Relaxed surfaces of Ta2Ge2O9 (C2/c)

Miller indices refer to the conventional cell with roughly a = 23.3 Å, b = 4.7 Å, c = 5.4 Å, beta = 108.8°. A slab's termination, or an adsorbate's site, needn't be the most stable one. Unless it was free, the lattice is the bulk crystal's, which may come from another functional.

A (100) slab (4 Ge, 18 O and 4 Ta atoms), relaxed in r2SCAN with the first 10 atoms held:
26
Lattice="4.6689 0 0 0 5.4055 0 0 0 24.8466" pbc="T T F"
Ge 3.558 1.158 10.463
Ge 1.111 3.861 10.463
O 0.331 2.29 11.153
O 4.338 4.993 11.153
O 2.701 1.196 12.144
O 1.968 3.899 12.144
Ta 1.201 2.139 13.049
Ta 3.467 4.842 13.049
O 0.319 0.601 13.476
O 4.35 3.304 13.476
O 1.877 1.162 7.236
O 2.792 3.865 7.236
Ge 2.907 2.349 8.097
Ge 1.762 5.052 8.097
O 4.172 1.271 8.719
O 0.497 3.973 8.719
O 2.513 2.678 9.833
O 2.156 5.38 9.833
O 1.929 2.588 14.761
O 2.74 5.291 14.761
Ta 3.344 0.045 16.548
O 4.427 1.634 16.471
Ta 1.325 2.747 16.548
O 0.242 4.336 16.471
O 2.081 1.188 17.426
O 2.588 3.891 17.426

A (31-1) slab (12 Ge, 54 O and 12 Ta atoms), relaxed in r2SCAN:
78
Lattice="7.1427 0 0 0.4152 11.2721 0 0 0 26.1478" pbc="T T F"
O 4.388 7.992 6.971
O 5.673 5.653 8.028
O 7.039 7.905 8.297
Ta 5.081 7.408 8.432
O 6.86 3.267 8.606
O 0.881 0.823 8.953
O 2.29 9.266 8.959
O 3.261 6.479 9.079
Ta 1.505 7.541 9.063
O 1.078 5.497 9.183
Ge 6.346 4.754 9.416
O 4.4 3.965 9.622
O 2.238 2.977 9.662
Ge 2.7 4.767 9.673
O 4.913 9.075 9.699
O 3.382 0.466 9.865
Ge 0.299 2.231 9.917
O 5.562 1.374 9.974
Ge 3.918 2.246 10.062
Ta 1.977 10.781 10.11
O 7.262 10.226 10.378
Ta 5.488 10.684 10.39
O 5.828 6.191 10.539
O 1.228 7.602 10.893
O 6.893 3.7 11.02
O 0.967 1.184 11.376
O 2.552 5.007 11.468
O 2.606 10.036 11.784
O 3.775 2.402 11.883
O 3.702 7.222 12.109
O 5.323 11.078 12.266
Ta 5.428 6.623 12.381
O 6.298 8.394 12.446
Ta 1.834 6.773 12.466
O 4.964 4.637 12.629
O 0.218 5.716 12.728
Ge 3.184 3.93 12.836
Ge 6.733 3.899 12.9
O 6.209 2.089 13.06
O 1.414 3.202 13.087
Ge 0.889 1.391 13.248
Ge 4.438 1.36 13.312
O 0.677 10.847 13.419
O 2.658 0.654 13.518
O 1.739 8.169 13.701
Ta 6.204 9.789 13.681
Ta 2.609 9.939 13.767
O 2.715 5.485 13.882
O 4.336 9.341 14.038
O 3.847 2.888 14.265
O 5.432 6.526 14.364
O 5.071 0.284 14.679
O 6.655 4.106 14.772
O 0.729 1.59 15.127
O 6.81 8.96 15.254
O 2.21 10.371 15.608
Ta 2.549 5.878 15.757
O 0.775 6.336 15.769
Ta 6.061 5.781 16.038
Ge 3.704 3.044 16.086
Ge 0.181 3.06 16.231
O 2.061 3.916 16.174
O 4.24 4.824 16.283
O 3.125 7.487 16.449
Ge 4.923 0.523 16.475
O 3.223 1.326 16.526
O 5.385 2.314 16.486
Ge 1.277 0.537 16.732
O 6.959 11.065 16.965
Ta 6.533 9.021 17.085
O 4.777 10.084 17.069
O 6.742 4.467 17.194
O 5.748 7.297 17.189
O 0.763 2.023 17.542
Ta 2.957 9.155 17.715
O 0.999 8.658 17.851
O 2.364 10.909 18.119
O 3.65 8.571 19.176

A (010) slab (20 Ge, 90 O and 20 Ta atoms), relaxed in r2SCAN:
130
Lattice="5.4055 0 0 2.47 21.8749 0 0 0 25.9349" pbc="T T F"
O 0.735 1.765 7.201
O 4.437 20.11 7.201
O 3.967 3.474 7.385
O 6.236 7.973 7.386
O 5.289 10.937 7.368
O 4.342 13.902 7.386
O 6.611 18.401 7.385
O 2.384 5.718 7.524
O 2.789 16.157 7.524
Ta 4.692 1.849 8.124
Ta 5.886 20.026 8.124
O 4.054 0 8.166
Ta 5.086 9.207 8.226
Ta 5.492 12.668 8.226
Ge 2.795 4.266 8.479
Ge 1.161 6.547 8.548
Ge 4.011 15.328 8.548
Ge 2.377 17.609 8.479
O 3.337 9.436 8.928
O 1.836 12.439 8.928
O 2.614 2.588 9.211
O 4.933 7.214 9.205
O 5.645 14.661 9.205
O 2.559 19.287 9.211
O 1.052 4.83 9.297
O 4.12 17.045 9.297
O 6.085 9.677 9.682
O 4.493 12.198 9.682
O 1.351 0 9.792
O 2.279 7.244 9.836
O 2.894 14.631 9.836
O 5.381 2.513 9.877
O 3.855 4.888 9.891
O 6.723 16.987 9.891
O 5.197 19.362 9.877
Ta 1.762 1.673 10.615
Ge 3.887 6.584 10.644
Ta 2.296 9.176 10.569
Ta 2.877 12.699 10.569
Ge 6.691 15.291 10.644
Ta 3.41 20.202 10.615
Ge 5.458 4.217 10.766
Ge 5.12 17.658 10.766
O 2.586 10.937 11.233
O 3.909 8.322 11.408
O 6.67 13.553 11.408
O 3.315 1.2 11.517
O 5.409 5.929 11.545
O 5.17 15.946 11.545
O 7.263 20.675 11.517
O 1.605 3.55 11.576
O 3.568 18.325 11.576
O 2.723 5.953 12.114
O 1.216 8.342 12.054
O 5.289 10.937 12.067
O 3.957 13.533 12.054
O 2.45 15.922 12.114
O 0.604 1.243 12.191
O 4.306 3.565 12.174
O 6.272 18.31 12.174
O 4.569 20.632 12.191
Ta 4.908 9.272 12.941
Ta 5.67 12.603 12.941
Ta 4.435 1.665 12.994
Ge 2.749 4.273 12.96
Ge 1.189 6.664 12.974
Ge 3.984 15.211 12.974
Ge 2.424 17.602 12.96
Ta 6.143 20.21 12.994
O 3.334 9.695 13.743
O 1.839 12.18 13.743
O 1.215 4.985 13.821
O 5.037 7.372 13.761
O 5.541 14.503 13.761
O 3.958 16.89 13.821
O 4.054 0 13.868
O 2.722 2.596 13.881
O 2.451 19.279 13.881
O 3.935 5.008 14.39
O 2.333 7.387 14.358
O 6.028 9.738 14.418
O 4.55 12.137 14.418
O 2.84 14.488 14.358
O 6.644 16.866 14.39
O 5.435 2.616 14.526
O 5.144 19.259 14.526
O 1.351 0 14.702
Ge 3.885 6.72 15.169
Ge 6.693 15.155 15.169
Ge 5.456 4.353 15.291
Ta 2.175 9.264 15.32
Ta 2.997 12.61 15.32
Ge 5.122 17.522 15.291
Ta 1.642 1.762 15.366
Ta 3.531 20.113 15.366
O 5.488 6.05 16.044
O 5.09 15.825 16.044
O 1.659 3.694 16.098
O 3.962 8.425 16.058
O 2.586 10.937 16.143
O 6.616 13.45 16.058
O 3.514 18.181 16.098
O 3.258 1.261 16.253
O 7.32 20.614 16.253
O 2.885 6.108 16.637
O 2.287 15.767 16.637
O 4.41 3.723 16.73
O 1.324 8.349 16.723
O 3.849 13.526 16.723
O 6.168 18.152 16.73
O 0.601 1.502 17.006
O 4.572 20.373 17.006
Ge 2.777 4.391 17.387
Ge 2.396 17.484 17.387
Ge 1.142 6.672 17.455
Ge 4.03 15.203 17.455
Ta 4.257 1.73 17.709
Ta 6.321 20.145 17.709
Ta 4.651 9.088 17.811
O 5.289 10.937 17.769
Ta 5.927 12.787 17.811
O 1.554 5.219 18.41
O 3.619 16.656 18.41
O 3.107 2.964 18.549
O 7.471 18.91 18.549
O 4.054 0 18.566
O 5.376 7.464 18.55
O 5.202 14.411 18.55
O 3.202 9.173 18.734
O 1.97 12.702 18.734

A (111) slab (16 Ge, 72 O and 16 Ta atoms), relaxed in r2SCAN:
104
Lattice="7.1427 0 0 1.454 11.7673 0 0 0 27.8358" pbc="T T F"
O 3.279 5.236 7.424
O 1.151 0.022 7.621
O 3.228 8.043 7.608
O 7.907 6.472 7.934
O 5.933 11.373 8.006
Ge 1.655 5.02 8.219
O 1.628 3.251 8.256
O 8.051 9.627 8.314
O 6.028 1.651 8.53
Ge 4.531 4.813 8.541
Ta 7.974 11.615 8.471
O 6.201 4.294 8.591
Ta 4.197 11.56 8.626
O 5.779 8.177 8.72
Ta 7.56 8.009 9.131
Ta 3.884 8.082 9.205
O 4.057 3.37 9.456
O 3.842 10.027 9.544
O 4.519 6.158 9.682
Ge 5.926 2.929 9.829
O 2.773 1.189 9.874
Ge 2.189 3.059 10.021
O 1.881 4.913 10.029
O 2.2 7.481 10.153
O 8.5 11.65 10.206
O 0.463 2.524 10.56
O 7.065 6.598 10.721
O 7.414 9.135 10.841
O 5.306 1.675 11.112
O 5.791 4.345 11.415
Ge 1.627 6.192 11.443
Ge 5.327 6.161 11.39
O 4.769 7.932 11.351
O 2.899 2.949 11.745
O 5.29 10.903 11.678
Ta 3.62 1.032 11.945
Ta 7.107 1.021 11.95
O 3.389 5.68 12.031
O 2.711 9.679 12.128
O 1.728 0.677 12.273
Ta 7.963 9.379 12.546
O 1.117 4.811 12.612
Ta 4.463 9.389 12.56
O 7.795 11.291 12.817
O 1.523 7.476 12.857
O 6.931 2.49 13.235
Ge 2.884 4.341 13.185
Ge 6.401 4.31 13.204
O 5.883 6.115 13.167
O 6.301 8.77 13.452
O 4.186 1.216 13.642
O 4.592 3.81 13.809
O 4.004 7.957 14.027
O 4.411 10.551 14.193
O 2.296 2.998 14.384
Ge 2.196 7.457 14.632
O 1.666 9.278 14.601
O 2.714 5.653 14.669
Ge 5.712 7.426 14.651
O 0.802 0.476 15.019
O 7.074 4.291 14.979
O 7.479 6.956 15.224
Ta 0.634 2.388 15.29
Ta 4.134 2.378 15.276
O 6.869 11.09 15.563
O 5.886 2.088 15.708
O 5.208 6.087 15.804
Ta 1.49 10.746 15.885
Ta 4.977 10.736 15.891
O 5.698 8.818 16.091
O 3.307 0.864 16.157
Ge 3.269 5.606 16.446
Ge 6.97 5.575 16.393
O 2.806 7.423 16.421
O 3.828 3.836 16.485
O 3.291 10.092 16.724
O 1.182 2.632 16.995
O 1.532 5.17 17.115
O 8.134 9.243 17.276
O 0.097 0.118 17.63
O 6.397 4.287 17.683
O 6.715 6.855 17.807
Ge 6.408 8.709 17.815
Ge 2.671 8.838 18.007
O 5.823 10.579 17.961
O 4.078 5.609 18.154
O 4.755 1.74 18.292
O 4.54 8.397 18.38
Ta 4.713 3.685 18.631
Ta 1.037 3.758 18.705
O 2.818 3.59 19.116
Ta 4.4 0.207 19.21
O 2.395 7.474 19.245
Ge 4.065 6.954 19.295
O 2.569 10.116 19.306
Ta 0.622 0.152 19.365
O 0.546 2.14 19.522
Ge 6.942 6.747 19.617
O 6.969 8.516 19.579
O 2.664 0.394 19.83
O 0.689 5.296 19.902
O 5.369 3.724 20.227
O 7.446 11.745 20.215
O 5.317 6.531 20.411

A (110) slab (12 Ge, 54 O and 12 Ta atoms), relaxed in r2SCAN with the first 32 atoms held:
78
Lattice="5.4055 0 0 -1.4678 11.1838 0 0 0 28.9183" pbc="T T F"
O 2.741 2.645 11.81
Ge 1.158 6.716 11.917
O -0.116 11.099 12.016
O 1.212 4.914 12.336
Ta -0.564 9.264 12.368
O 0.039 2.492 12.526
O -0.412 7.228 12.824
O 3.915 4.778 12.972
Ta 1.799 1.446 13.087
O 3.304 9.497 13.321
O 2.29 7.09 13.471
Ge 0.077 3.957 13.715
O 3.337 0.845 13.861
O 0.601 9.364 13.944
Ge 3.861 6.252 14.09
O 1.647 3.119 14.334
O 0.634 0.712 14.485
Ta 2.139 8.763 14.718
O 0.023 5.431 14.834
O 4.35 2.981 14.981
O 3.899 7.717 15.279
Ta 4.501 0.945 15.437
O 2.726 5.296 15.469
O 2.586 10.294 15.789
Ge 2.78 3.494 15.888
O 1.196 7.564 15.996
O 2.741 1.67 16.376
Ge 1.158 5.741 16.483
O -0.116 10.125 16.582
O 1.212 3.939 16.902
Ta -0.564 8.29 16.935
O 0.039 1.517 17.092
O 1.421 0.886 7.287
O 0.405 3.73 7.893
O -0.57 8.504 7.969
Ta -0.585 10.351 8.085
O 4.178 5.817 8.397
Ta 1.598 2.404 8.525
O 3.121 10.634 8.598
O 2.397 8.072 8.981
O 3.323 2.024 9.214
Ge 0.038 4.892 9.303
Ge 4.026 7.31 9.338
O 0.565 10.45 9.509
O 0.577 1.644 9.844
O 1.715 4.143 9.814
Ta 2.164 9.574 10.08
O 0.159 6.506 10.265
O 4.394 3.987 10.485
O 4.033 8.801 10.624
Ta 4.37 1.895 10.865
O 2.771 6.316 10.967
O 4.101 0.069 11.125
Ge 2.792 4.541 11.332
O 1.234 8.586 11.456
O -0.445 6.259 17.288
O 3.941 3.856 17.46
Ta 1.687 0.455 17.657
O 3.335 8.559 17.928
O 2.207 6.117 17.997
Ge 0.054 3.034 18.194
O 1.842 11.043 18.416
Ge 3.868 5.423 18.518
O 0.67 8.316 18.488
O 1.67 2.202 18.837
O -0.834 11.06 19.197
O 0.108 4.541 19.268
Ta 2.222 7.771 19.44
O 4.444 2.115 19.484
O 3.831 6.756 19.72
O 2.984 4.365 19.823
Ta 2.833 11.171 19.953
Ge 2.765 2.559 20.247
Ge 1.376 4.858 20.49
O 2.55 9.388 20.504
O 1.329 6.551 20.758
O 3.091 0.984 21.083
O 1.524 3.342 21.404
